Relaxed surfaces of BaPbS4 (C2)

Miller indices refer to the conventional cell with roughly a = 9.2 Å, b = 4.8 Å, c = 8.5 Å, beta = 116.3°. A slab's termination, or an adsorbate's site, needn't be the most stable one. Unless it was free, the lattice is the bulk crystal's, which may come from another functional.

A (10-1) slab (4 Ba, 4 Pb and 16 S atoms), relaxed in r2SCAN:
24
Lattice="4.7811 0 0 0 9.3404 0 0 0 28.6611" pbc="T T F"
S 1.536 7.335 7.831
S 0.48 2.772 7.982
Ba 3.989 9.275 8.667
Pb 3.283 4.591 8.908
S 0.58 6.598 9.547
S 1.668 2.105 9.572
S 4.112 4.628 11.636
S 2.976 0.154 11.682
Pb 0.871 1.979 12.421
Ba 1.741 6.727 12.475
S 2.911 3.899 13.198
S 4.12 8.752 13.282
S 1.73 1.963 15.379
S 0.52 6.816 15.463
Ba 4.132 3.988 16.186
Pb 3.262 8.736 16.24
S 0.585 1.22 16.979
S 1.721 6.088 17.025
S 2.97 4.117 19.115
S 4.058 8.611 19.089
Pb 0.893 6.125 19.753
Ba 1.599 1.44 19.994
S 2.87 7.943 20.68
S 3.926 3.381 20.83

A (20-3) slab (10 Ba, 10 Pb and 40 S atoms), relaxed in r2SCAN with the first 22 atoms held:
60
Lattice="9.5621 0 0 -2.3905 12.5654 0 0 0 29.7149" pbc="T T F"
S 0.518 11.807 12.175
S 5.299 11.807 12.175
Pb 0.852 0.81 13.467
Pb 5.633 0.81 13.467
S 4.08 3.544 13.461
S 8.861 3.544 13.461
S 1.689 10.641 13.473
S 6.47 10.641 13.473
S 2.908 2.378 14.759
S 7.689 2.378 14.759
Ba 1.696 5.268 14.857
Ba 6.477 5.268 14.857
S 2.908 8.159 14.956
S 7.689 8.159 14.956
Pb 0.852 9.727 16.248
Pb 5.633 9.727 16.248
S -0.701 12.461 16.242
S 4.08 12.461 16.242
S -0.701 6.993 16.254
S 4.08 6.993 16.254
S -1.873 11.295 17.54
S 2.908 11.295 17.54
S -0.706 11.202 7.69
S 3.738 11.16 7.878
Pb 0.763 8.711 8.106
S -1.471 9.856 9.136
Ba 6.328 12.522 9.229
Ba 3.926 0.232 9.312
S 0.399 2.875 9.324
S 2.786 10.005 9.335
S 5.375 3.001 9.428
S 6.391 7.182 10.647
S 1.655 7.274 10.556
S 1.558 1.845 10.731
S 6.457 1.781 10.753
Pb 3.291 4.348 10.835
Pb 7.984 4.331 10.799
S 0.612 6.043 11.909
S 5.362 6.008 12.05
Ba 4.102 8.882 12.007
Ba -0.711 8.908 12.059
Ba 4.059 1.608 17.653
Ba 8.897 1.68 17.705
S 0.657 4.555 17.71
S 5.329 4.473 17.758
Pb 3.198 6.162 18.885
Pb 8.067 6.241 18.914
S 1.562 8.735 18.982
S 6.465 8.715 18.964
S 1.634 3.334 19.114
S 6.403 3.285 19.124
S 5.352 7.523 20.29
S 7.56 0.548 20.355
S 0.435 7.671 20.39
Ba 3.944 10.307 20.404
Ba -0.844 10.583 20.485
S 3.311 0.67 20.574
Pb 5.535 1.839 21.584
S 6.138 11.977 21.815
S 1.692 11.897 22.022

A (111) slab (5 Ba, 5 Pb and 20 S atoms), relaxed in r2SCAN with the first 10 atoms held:
30
Lattice="5.1728 0 0 -1.1322 9.6845 0 0 0 30.3774" pbc="T T F"
S 1.516 7.686 12.184
Ba -0.057 4.828 12.334
S 3.548 1.977 12.474
S 0.36 0.745 14.569
S 1.368 4.964 15.123
Pb 2.73 7.514 15.079
S 4.48 5.068 15.518
Ba 2.906 2.209 15.668
S 0.206 9.043 15.808
S 2.191 7.811 17.904
S -0.425 5.925 7.953
S 1.608 0.503 8.527
Pb 3.131 2.972 8.538
S 4.734 0.587 8.999
Ba 2.103 7.377 9.001
S 0.512 4.532 9.221
S 2.558 3.361 11.251
Pb 0.835 0.447 11.536
S 3.579 7.546 11.823
Pb 0.433 5.008 18.26
S 4.414 2.403 18.463
S 2.368 2.505 18.933
Ba -0.429 9.304 18.982
S 3.213 6.434 19.117
S -0.023 5.206 21.234
Pb 3.195 2.374 21.578
S 0.876 9.5 21.811
Ba 2.488 6.752 22.136
S 3.979 9.534 22.108
S 0.992 3.982 22.608

A (001) slab (4 Ba, 4 Pb and 16 S atoms), relaxed in r2SCAN with the first 10 atoms held:
24
Lattice="5.1728 0 0 0.7539 8.4798 0 0 0 31.0334" pbc="T T F"
S 1.846 3.074 13.539
S 4.81 7.314 13.539
S 0.868 1.243 13.864
S 3.831 5.483 13.864
Pb 3.517 0.872 15.517
Pb 1.308 5.112 15.517
S 4.731 3.256 17.169
S 2.522 7.496 17.169
S 2.67 3.503 17.495
S 5.633 7.743 17.495
Pb 1.644 2.874 8.302
S 5.064 0.914 9.479
S 3.296 5.115 9.511
S 3.029 1.173 9.921
S 1.234 4.898 9.953
Ba 2.284 7.366 11.618
Ba 4.49 3.17 11.778
Ba 1.095 1.347 19.26
Ba 4.133 5.65 19.407
S 3.616 1.304 20.989
S 3.246 8.083 21.414
S 0.381 3.501 21.527
S 1.651 5.193 21.472
Pb 3.016 3.192 22.802
